Relaxed structures from a DFT study of AlCl2 adsorbed on Mo(321)

They can include metastable forms and reference structures, such as a clean host or a free molecule. Learned potentials proposed many of the starting structures, and made any amorphous part.

A slab (AlCl2Mo66), relaxed in rev-vdW-DF2 with the first 30 atoms held:
69
Lattice="9.9571 0 0 -1.9914 11.1768 0 0 0 25" pbc="T T F"
Mo 0 0 6
Mo 7.966 1.863 6
Mo 5.974 3.726 6
Mo 3.983 5.588 6
Mo 1.991 7.451 6
Mo 0 9.314 6
Mo 2.987 0.532 6.841
Mo 0.996 2.395 6.841
Mo 8.961 4.258 6.841
Mo 6.97 6.121 6.841
Mo 4.978 7.983 6.841
Mo 2.987 9.846 6.841
Mo 5.974 1.065 7.683
Mo 3.983 2.927 7.683
Mo 1.991 4.79 7.683
Mo 0 6.653 7.683
Mo 7.966 8.516 7.683
Mo 5.974 10.379 7.683
Mo 8.961 1.597 8.525
Mo 6.97 3.46 8.525
Mo 4.978 5.322 8.525
Mo 2.987 7.185 8.525
Mo 0.996 9.048 8.525
Mo -0.996 10.911 8.525
Mo 3.983 0.266 9.366
Mo 1.991 2.129 9.366
Mo 0 3.992 9.366
Mo 7.966 5.854 9.366
Mo 5.974 7.717 9.366
Mo 3.983 9.58 9.366
Mo 6.988 0.796 10.21
Mo 4.997 2.658 10.217
Mo 3.002 4.519 10.234
Mo 1.018 6.371 10.223
Mo -0.975 8.233 10.209
Mo 6.993 10.102 10.215
Mo 0.047 1.315 11.058
Mo 8 3.174 11.073
Mo 6.005 5.025 11.056
Mo 4.025 6.89 11.074
Mo 2.033 8.752 11.059
Mo 0.043 10.624 11.065
Mo 3.028 1.834 11.916
Mo 1.042 3.709 11.914
Mo -0.965 5.562 11.929
Mo 6.988 7.423 11.909
Mo 5.034 9.31 11.88
Mo 3.027 11.159 11.906
Mo -0.019 7.971 12.741
Mo 7.995 9.851 12.749
Mo 7.986 0.522 12.768
Mo 6.006 2.396 12.772
Mo 4.011 4.241 12.784
Mo 2.035 6.107 12.852
Mo 0.982 1.073 13.484
Mo 8.949 2.871 13.463
Mo 6.941 4.792 13.531
Mo 4.97 6.674 13.481
Mo 3.005 8.547 13.481
Mo 0.975 10.364 13.518
Mo 3.981 1.568 14.22
Mo 1.953 3.441 14.247
Mo 5.968 9.044 14.212
Mo 3.944 10.891 14.229
Mo -0.02 5.208 14.265
Mo 7.934 7.284 14.261
Al 1.071 7.722 15.114
Cl 7.925 5.355 15.873
Cl 0.881 7.584 17.24

A slab (AlCl2Mo66), relaxed in rev-vdW-DF2 with the first 30 atoms held:
69
Lattice="9.9571 0 0 -1.9914 11.1768 0 0 0 25" pbc="T T F"
Mo 0 0 6
Mo 7.966 1.863 6
Mo 5.974 3.726 6
Mo 3.983 5.588 6
Mo 1.991 7.451 6
Mo 0 9.314 6
Mo 2.987 0.532 6.841
Mo 0.996 2.395 6.841
Mo 8.961 4.258 6.841
Mo 6.97 6.121 6.841
Mo 4.978 7.983 6.841
Mo 2.987 9.846 6.841
Mo 5.974 1.065 7.683
Mo 3.983 2.927 7.683
Mo 1.991 4.79 7.683
Mo 0 6.653 7.683
Mo 7.966 8.516 7.683
Mo 5.974 10.379 7.683
Mo 8.961 1.597 8.525
Mo 6.97 3.46 8.525
Mo 4.978 5.322 8.525
Mo 2.987 7.185 8.525
Mo 0.996 9.048 8.525
Mo -0.996 10.911 8.525
Mo 3.983 0.266 9.366
Mo 1.991 2.129 9.366
Mo 0 3.992 9.366
Mo 7.966 5.854 9.366
Mo 5.974 7.717 9.366
Mo 3.983 9.58 9.366
Mo 6.993 0.799 10.222
Mo 4.99 2.659 10.234
Mo 3.01 4.509 10.211
Mo 1.01 6.386 10.19
Mo -0.973 8.246 10.217
Mo 6.991 10.113 10.215
Mo 0.04 1.316 11.069
Mo 8.001 3.171 11.07
Mo 6.013 5.03 11.077
Mo 4.027 6.886 11.053
Mo 2.032 8.762 11.057
Mo 0.051 10.625 11.065
Mo 3.018 1.857 11.928
Mo 0.995 3.725 11.87
Mo -0.978 5.575 11.875
Mo 7.009 7.441 11.892
Mo 5.021 9.292 11.914
Mo 3.027 11.157 11.91
Mo 1.955 6.091 12.676
Mo -0.003 7.965 12.745
Mo 7.988 0.523 12.777
Mo 5.997 2.368 12.793
Mo 3.989 4.23 12.835
Mo 7.988 9.845 12.767
Mo 0.973 1.084 13.449
Mo 8.976 2.998 13.485
Mo 6.976 4.808 13.488
Mo 4.967 6.651 13.512
Mo 2.963 8.518 13.5
Mo 0.983 10.393 13.478
Mo 7.941 7.173 14.199
Mo 5.954 9.024 14.225
Mo 3.972 10.886 14.242
Mo 3.989 1.51 14.304
Mo 1.997 3.436 14.331
Mo 0.124 5.309 14.339
Al 2.922 6.034 15.085
Cl 3.095 2.514 16.351
Cl 1.114 5.999 16.583

A slab (AlCl2Mo66), relaxed in rev-vdW-DF2 with the first 30 atoms held:
69
Lattice="9.9571 0 0 -1.9914 11.1768 0 0 0 25" pbc="T T F"
Mo 0 0 6
Mo 7.966 1.863 6
Mo 5.974 3.726 6
Mo 3.983 5.588 6
Mo 1.991 7.451 6
Mo 0 9.314 6
Mo 2.987 0.532 6.841
Mo 0.996 2.395 6.841
Mo 8.961 4.258 6.841
Mo 6.97 6.121 6.841
Mo 4.978 7.983 6.841
Mo 2.987 9.846 6.841
Mo 5.974 1.065 7.683
Mo 3.983 2.927 7.683
Mo 1.991 4.79 7.683
Mo 0 6.653 7.683
Mo 7.966 8.516 7.683
Mo 5.974 10.379 7.683
Mo 8.961 1.597 8.525
Mo 6.97 3.46 8.525
Mo 4.978 5.322 8.525
Mo 2.987 7.185 8.525
Mo 0.996 9.048 8.525
Mo -0.996 10.911 8.525
Mo 3.983 0.266 9.366
Mo 1.991 2.129 9.366
Mo 0 3.992 9.366
Mo 7.966 5.854 9.366
Mo 5.974 7.717 9.366
Mo 3.983 9.58 9.366
Mo 6.984 0.794 10.233
Mo 5.001 2.645 10.224
Mo 3.008 4.507 10.209
Mo 1.019 6.376 10.215
Mo -0.978 8.247 10.21
Mo 6.988 10.109 10.217
Mo 0.031 1.3 11.056
Mo 8.008 3.165 11.075
Mo 6.015 5.026 11.058
Mo 4.026 6.898 11.065
Mo 2.038 8.766 11.058
Mo 0.034 10.625 11.073
Mo 3.017 1.836 11.929
Mo 1.014 3.697 11.909
Mo -0.941 5.584 11.88
Mo 7.01 7.433 11.906
Mo 5.019 9.285 11.917
Mo 3.033 11.16 11.914
Mo 3.963 4.245 12.742
Mo 2.02 6.125 12.748
Mo 7.994 0.515 12.784
Mo 0.02 7.973 12.768
Mo 7.997 9.848 12.772
Mo 6.017 2.381 12.852
Mo 0.966 1.066 13.53
Mo 8.952 2.948 13.481
Mo 6.987 4.821 13.48
Mo 4.957 6.638 13.518
Mo 2.973 8.523 13.484
Mo 0.982 10.321 13.464
Mo -0.007 5.318 14.212
Mo 7.927 7.165 14.229
Mo 5.971 9.017 14.22
Mo 3.944 10.891 14.247
Mo 3.961 1.481 14.265
Mo 1.959 3.557 14.261
Al 5.054 3.994 15.114
Cl 1.947 1.627 15.872
Cl 4.859 3.855 17.239

A slab (AlCl2Mo66), relaxed in rev-vdW-DF2 with the first 30 atoms held:
69
Lattice="9.9571 0 0 -1.9914 11.1768 0 0 0 25" pbc="T T F"
Mo 0 0 6
Mo 7.966 1.863 6
Mo 5.974 3.726 6
Mo 3.983 5.588 6
Mo 1.991 7.451 6
Mo 0 9.314 6
Mo 2.987 0.532 6.841
Mo 0.996 2.395 6.841
Mo 8.961 4.258 6.841
Mo 6.97 6.121 6.841
Mo 4.978 7.983 6.841
Mo 2.987 9.846 6.841
Mo 5.974 1.065 7.683
Mo 3.983 2.927 7.683
Mo 1.991 4.79 7.683
Mo 0 6.653 7.683
Mo 7.966 8.516 7.683
Mo 5.974 10.379 7.683
Mo 8.961 1.597 8.525
Mo 6.97 3.46 8.525
Mo 4.978 5.322 8.525
Mo 2.987 7.185 8.525
Mo 0.996 9.048 8.525
Mo -0.996 10.911 8.525
Mo 3.983 0.266 9.366
Mo 1.991 2.129 9.366
Mo 0 3.992 9.366
Mo 7.966 5.854 9.366
Mo 5.974 7.717 9.366
Mo 3.983 9.58 9.366
Mo 6.982 0.787 10.208
Mo 4.995 2.653 10.219
Mo 3.007 4.533 10.208
Mo 1.016 6.386 10.216
Mo -0.977 8.247 10.226
Mo 6.993 10.098 10.217
Mo 0.033 1.3 11.056
Mo 8.008 3.169 11.066
Mo 6.018 5.035 11.063
Mo 4.025 6.897 11.068
Mo 2.037 8.762 11.071
Mo 0.042 10.619 11.071
Mo 3.008 1.88 11.84
Mo 4.987 0 11.921
Mo 1.03 3.716 11.907
Mo -0.956 5.556 11.911
Mo 7.005 7.431 11.919
Mo 5.016 9.286 11.893
Mo 7.926 0.513 12.717
Mo 5.964 2.399 12.75
Mo 4 4.23 12.765
Mo 2.021 6.112 12.769
Mo 0.028 7.957 12.776
Mo 7.982 9.823 12.835
Mo 1.046 1.09 13.472
Mo 8.928 2.93 13.538
Mo 6.946 4.783 13.473
Mo 4.957 6.687 13.488
Mo 2.991 8.555 13.48
Mo 0.985 10.399 13.466
Mo 1.998 3.43 14.231
Mo -0.024 5.289 14.229
Mo 7.945 7.133 14.238
Mo 3.96 1.636 14.305
Mo 6.02 8.981 14.342
Mo 3.98 10.895 14.261
Al 9.091 0.327 15.045
Cl 5.142 0.876 16.296
Cl 6.391 10.025 16.644

A slab (AlCl2Mo66), relaxed in rev-vdW-DF2 with the first 30 atoms held:
69
Lattice="9.9571 0 0 -1.9914 11.1768 0 0 0 25" pbc="T T F"
Mo 0 0 6
Mo 7.966 1.863 6
Mo 5.974 3.726 6
Mo 3.983 5.588 6
Mo 1.991 7.451 6
Mo 0 9.314 6
Mo 2.987 0.532 6.841
Mo 0.996 2.395 6.841
Mo 8.961 4.258 6.841
Mo 6.97 6.121 6.841
Mo 4.978 7.983 6.841
Mo 2.987 9.846 6.841
Mo 5.974 1.065 7.683
Mo 3.983 2.927 7.683
Mo 1.991 4.79 7.683
Mo 0 6.653 7.683
Mo 7.966 8.516 7.683
Mo 5.974 10.379 7.683
Mo 8.961 1.597 8.525
Mo 6.97 3.46 8.525
Mo 4.978 5.322 8.525
Mo 2.987 7.185 8.525
Mo 0.996 9.048 8.525
Mo -0.996 10.911 8.525
Mo 3.983 0.266 9.366
Mo 1.991 2.129 9.366
Mo 0 3.992 9.366
Mo 7.966 5.854 9.366
Mo 5.974 7.717 9.366
Mo 3.983 9.58 9.366
Mo 6.989 0.799 10.214
Mo 4.997 2.655 10.217
Mo 3.006 4.522 10.23
Mo 1.018 6.374 10.22
Mo -0.983 8.238 10.191
Mo 6.994 10.112 10.217
Mo 0.046 1.312 11.071
Mo 8.01 3.171 11.072
Mo 6.014 5.033 11.069
Mo 4.02 6.889 11.068
Mo 2.029 8.762 11.065
Mo 0.043 10.62 11.06
Mo 3.028 1.827 11.919
Mo 1.039 3.711 11.913
Mo -0.965 5.566 11.917
Mo 6.978 7.446 11.862
Mo 5.038 9.299 11.884
Mo 3.025 11.149 11.916
Mo -0.033 7.974 12.692
Mo 7.981 9.836 12.747
Mo 7.977 0.515 12.775
Mo 5.998 2.384 12.77
Mo 4.005 4.235 12.786
Mo 2.018 6.098 12.851
Mo 0.961 1.093 13.473
Mo 8.928 2.954 13.488
Mo 6.955 4.834 13.475
Mo 4.986 6.653 13.48
Mo 3.017 8.529 13.48
Mo 0.963 10.388 13.572
Mo 3.984 1.583 14.231
Mo 1.959 3.43 14.247
Mo 5.995 9.005 14.213
Mo 3.978 10.887 14.226
Mo 0.015 5.249 14.288
Mo 7.978 7.214 14.287
Al 0.998 7.934 15.088
Cl 0.539 9.876 16.198
Cl -0.588 6.559 16.396
